Relaxed structures: Ama2 Sr2SnS4(010) on Pn-3m Cu2O(110)

1 cell of Sr2SnS4(010) on 3 of Cu2O(110), with [001] along [1-11]; the film is strained by +3.9% and +0.9% in the plane and −1.9% along its normal. The learned potential PET-MAD placed the film on the substrate, for up to three pairs of terminations. DFT then relaxed up to 6 Å on each side of the interface, with the rest of the substrate held and the rest of the film rigid, and the same atoms of each slab alone.

The interface (96 Cu, 48 O, 32 S, 8 Sn and 16 Sr atoms), relaxed in r2SCAN+rVV10:
200
Lattice="4.2398 5.996 0 -8.4796 5.996 0 0 0 56" pbc="T T F"
Cu -2.422 3.002 6.516
Cu 1.818 3.002 6.516
Cu -2.422 8.998 6.516
O -4.191 3.002 7.168
O 0.049 3.002 7.168
O -6.235 6.001 7.198
O -1.995 6.001 7.198
O 2.245 6.001 7.198
O -4.191 8.998 7.168
Cu -0.877 1.411 7.327
Cu -5.115 4.595 7.331
Cu -0.875 4.595 7.331
Cu -5.117 7.407 7.327
Cu -0.877 7.407 7.327
Cu -5.115 10.591 7.331
Cu -7.337 6.001 8.645
Cu -3.097 6.001 8.645
Cu 1.143 6.001 8.645
Cu -3.316 2.997 8.831
Cu 0.923 2.997 8.831
Cu -3.316 8.993 8.831
O -8.429 6.001 10.145
O -4.189 6.001 10.145
O 0.05 6.001 10.145
Cu -1 1.518 10.188
O -2.087 3.004 10.211
Cu -5.236 4.486 10.182
Cu -0.996 4.486 10.182
Cu -5.24 7.514 10.188
Cu -1 7.514 10.188
O -6.327 9 10.211
O -2.087 9 10.211
Cu -5.236 10.482 10.182
Cu -3.18 2.998 11.666
Cu 1.06 2.998 11.666
Cu -7.42 5.996 11.666
Cu -3.18 5.996 11.666
Cu 1.06 5.996 11.666
Cu -3.18 8.994 11.666
Cu -1.06 1.499 13.165
O -4.24 2.998 13.165
O 0 2.998 13.165
Cu -5.3 4.497 13.165
Cu -1.06 4.497 13.165
Cu 3.18 4.497 13.165
O -6.36 5.996 13.165
O -2.12 5.996 13.165
O 2.12 5.996 13.165
Cu -5.3 7.495 13.165
Cu -1.06 7.495 13.165
O -4.24 8.994 13.165
Cu -3.18 2.998 14.665
Cu 1.06 2.998 14.665
Cu -7.42 5.996 14.665
Cu -3.18 5.996 14.665
Cu 1.06 5.996 14.665
Cu -3.18 8.994 14.665
O 0 0 16.163
Cu -1.06 1.499 16.163
O -2.12 2.998 16.163
O 2.12 2.998 16.163
Cu -5.3 4.497 16.163
Cu -1.06 4.497 16.163
Cu 3.18 4.497 16.163
O -4.24 5.996 16.163
O 0 5.996 16.163
Cu -5.3 7.495 16.163
Cu -1.06 7.495 16.163
O -2.12 8.994 16.163
Cu -3.18 2.998 17.663
Cu 1.06 2.998 17.663
Cu -7.42 5.996 17.663
Cu -3.18 5.996 17.663
Cu 1.06 5.996 17.663
Cu -3.18 8.994 17.663
Cu -1.06 1.499 19.162
O -4.24 2.998 19.162
O 0 2.998 19.162
Cu -5.3 4.497 19.162
Cu -1.06 4.497 19.162
Cu 3.18 4.497 19.162
O -6.36 5.996 19.162
O -2.12 5.996 19.162
O 2.12 5.996 19.162
Cu -5.3 7.495 19.162
Cu -1.06 7.495 19.162
O -4.24 8.994 19.162
Cu -3.18 2.998 20.66
Cu 1.06 2.998 20.66
Cu -7.42 5.996 20.66
Cu -3.18 5.996 20.66
Cu 1.06 5.996 20.66
Cu -3.18 8.994 20.66
O 0 0 22.16
Cu -1.06 1.499 22.16
O -2.12 2.998 22.16
O 2.12 2.998 22.16
Cu -5.3 4.497 22.16
Cu -1.06 4.497 22.16
Cu 3.18 4.497 22.16
O -4.24 5.996 22.16
O 0 5.996 22.16
Cu -5.3 7.495 22.16
Cu -1.06 7.495 22.16
O -2.12 8.994 22.16
Cu -3.18 2.998 23.659
Cu 1.06 2.998 23.659
Cu -7.42 5.996 23.659
Cu -3.18 5.996 23.659
Cu 1.06 5.996 23.659
Cu -3.18 8.994 23.659
Cu -5.282 7.487 25.009
Cu -5.289 4.421 25.051
Cu -0.941 4.475 25.126
Cu 3.205 4.576 25.132
O -6.318 5.951 25.09
O -2.012 5.964 25.07
O 2.126 6.082 25.15
Cu -0.987 7.481 25.126
O -4.256 9.023 25.13
Cu -1.005 1.555 25.173
O -4.159 2.97 25.21
O 0.134 3 25.257
Cu -3.326 5.848 26.337
Cu -7.495 6.134 26.504
Cu 0.951 5.976 26.584
Cu 1.286 3.103 26.714
Cu -3.309 8.875 26.715
Cu -3.348 2.923 26.878
O -4.683 5.712 27.567
Cu -5.488 7.37 27.648
Cu 3.207 4.752 27.776
Cu -5.689 4.227 27.882
O -0.042 0.348 28.012
O -0.243 5.855 28.013
Cu -1.36 7.332 28.038
O -6.016 9.066 28.137
Cu -1.349 1.645 28.16
Cu -1.403 4.403 28.161
O -2.453 8.783 28.37
O -2.547 2.989 28.541
Cu -3.286 5.914 28.849
Cu 1.173 5.732 29.21
Cu -7.413 6.787 29.478
Sr -4.289 8.767 30.033
Sr -3.903 3.078 30.652
S 2.621 5.194 30.661
S -3.458 5.996 30.944
S -6.678 7.153 31.489
Sn -0.553 0.897 32.039
S -1.372 3.138 32.138
S -2.424 9.398 32.239
S 0.173 6.799 32.676
Sn -2.186 7.046 32.737
Sr 1.257 4.084 33.049
S 3.421 5.831 34.176
S -3.321 5.723 34.357
Sr -6.35 5.465 34.692
Sr -2.401 2.42 34.916
S 0.841 2.453 35.551
S -0.935 8.929 35.584
Sr -2.461 6.808 36.83
Sn 1.857 3.889 37.173
S 1.051 6.162 37.204
S -4.21 9.896 37.209
Sn -4.502 3.888 37.708
S -2.089 3.903 37.67
S -5.311 6.161 37.676
Sr -0.337 0.811 38.048
S 1.184 2.934 39.297
S -1.282 8.447 39.328
Sr -0.185 5.498 39.971
Sr -4.424 8.495 39.975
S 2.961 5.45 40.616
S -3.055 5.931 40.649
Sr -4.581 3.81 41.895
Sn -0.263 0.891 42.238
S -1.069 3.164 42.27
S -6.33 6.898 42.275
S 0.031 6.901 42.736
S -3.191 9.159 42.741
Sn -2.382 6.886 42.773
Sr 1.783 3.809 43.113
S -3.402 5.449 44.394
S 3.304 5.932 44.362
Sr -6.576 5.308 44.938
Sr -2.267 2.521 45.081
S 0.884 2.538 45.721
S -0.913 8.76 45.67
Sr -2.999 7.106 46.934
S -4.105 9.875 47.163
Sn 2.02 3.893 47.372
S 1.473 6.258 47.451
S -2.301 4.092 47.816
S -5.55 5.957 47.78
Sn -4.696 3.702 47.854
Sr 0.121 0.788 48.041
S -1.43 8.178 49.399
S 1.231 3.091 49.511
Sr -0.392 5.48 49.466

The strained slab of Ama2 Sr2SnS4(010) alone (32 S, 8 Sn and 16 Sr atoms), relaxed in r2SCAN+rVV10:
56
Lattice="4.2398 5.996 0 -8.4796 5.996 0 0 0 33.6" pbc="T T F"
S -2.962 6.087 7.257
Sr -4.605 8.464 7.277
S 2.842 5.171 7.357
Sr -4.102 3.788 8.705
Sn -0.432 0.692 8.913
S -6.514 7.072 8.944
S -1.281 2.949 8.976
S -2.746 9.258 9.304
Sn -2.185 6.895 9.394
S 0.172 6.88 9.596
Sr 1.274 4.095 9.816
S -3.329 5.536 11.038
S 3.346 5.754 11.096
Sr -6.476 5.521 11.69
Sr -2.311 2.31 11.829
S 0.863 2.447 12.38
S -0.912 8.924 12.412
Sr -2.439 6.803 13.658
Sn 1.88 3.884 14.001
S 1.074 6.157 14.033
S -4.187 9.891 14.038
Sn -4.479 3.883 14.536
S -2.066 3.898 14.499
S -5.288 6.156 14.504
Sr -0.314 0.806 14.876
S 1.207 2.929 16.126
S -1.259 8.442 16.157
Sr -0.162 5.493 16.799
Sr -4.401 8.49 16.803
S 2.983 5.446 17.445
S -3.032 5.926 17.477
Sr -4.558 3.805 18.724
Sn -0.24 0.886 19.066
S -1.046 3.159 19.098
S -6.307 6.893 19.103
Sn -2.359 6.881 19.601
S 0.054 6.896 19.564
S -3.168 9.154 19.569
Sr 1.806 3.804 19.942
S -3.379 5.444 21.222
S 3.327 5.927 21.191
Sr -6.553 5.303 21.767
Sr -2.244 2.516 21.909
S 0.907 2.533 22.549
S -0.89 8.755 22.498
Sr -2.976 7.101 23.763
S -4.082 9.87 23.991
Sn 2.043 3.888 24.2
S 1.496 6.253 24.28
S -2.278 4.087 24.644
S -5.527 5.952 24.609
Sn -4.673 3.697 24.683
Sr 0.144 0.783 24.87
S -1.407 8.173 26.227
S 1.254 3.086 26.34
Sr -0.369 5.475 26.295
